Relaxed crystal structures

SrCo2AsN (Cmcm), relaxed in r2SCAN:
{"group": "Cmcm", "cell": {"a": 3.875, "b": 11.039, "c": 6.919}, "sites": [["Sr", "4c", 0, 0.4526, 0.25], ["Co", "8f", 0, 0.1582, 0.0538], ["As", "4c", 0, 0.7297, 0.25], ["N", "4a", 0, 0, 0]]}

ThFe2CAs (Cmcm), relaxed in r2SCAN:
{"group": "Cmcm", "cell": {"a": 3.761, "b": 11.07, "c": 7.374}, "sites": [["Th", "4c", 0, 0.4598, 0.25], ["Fe", "8f", 0, 0.1691, 0.0511], ["As", "4c", 0, 0.7345, 0.25], ["C", "4a", 0, 0, 0]]}

NaFe2AsN (Cmcm), relaxed in r2SCAN:
{"group": "Cmcm", "cell": {"a": 3.902, "b": 11.054, "c": 6.75}, "sites": [["Na", "4c", 0, 0.4584, 0.25], ["Fe", "8f", 0, 0.1529, 0.0636], ["As", "4c", 0, 0.7302, 0.25], ["N", "4a", 0, 0, 0]]}

MgFe2AsN (Cmcm), relaxed in r2SCAN:
{"group": "Cmcm", "cell": {"a": 3.369, "b": 11.351, "c": 6.91}, "sites": [["Mg", "4c", 0, 0.4816, 0.25], ["Fe", "8f", 0, 0.1579, 0.0441], ["As", "4c", 0, 0.7401, 0.25], ["N", "4a", 0, 0, 0]]}

CaFe2AsN (Cmcm), relaxed in PBEsol:
{"group": "Cmcm", "cell": {"a": 3.681, "b": 10.422, "c": 6.739}, "sites": [["Ca", "4c", 0, 0.4546, 0.25], ["Fe", "8f", 0, 0.1602, 0.0552], ["As", "4c", 0, 0.7307, 0.25], ["N", "4a", 0, 0, 0]]}
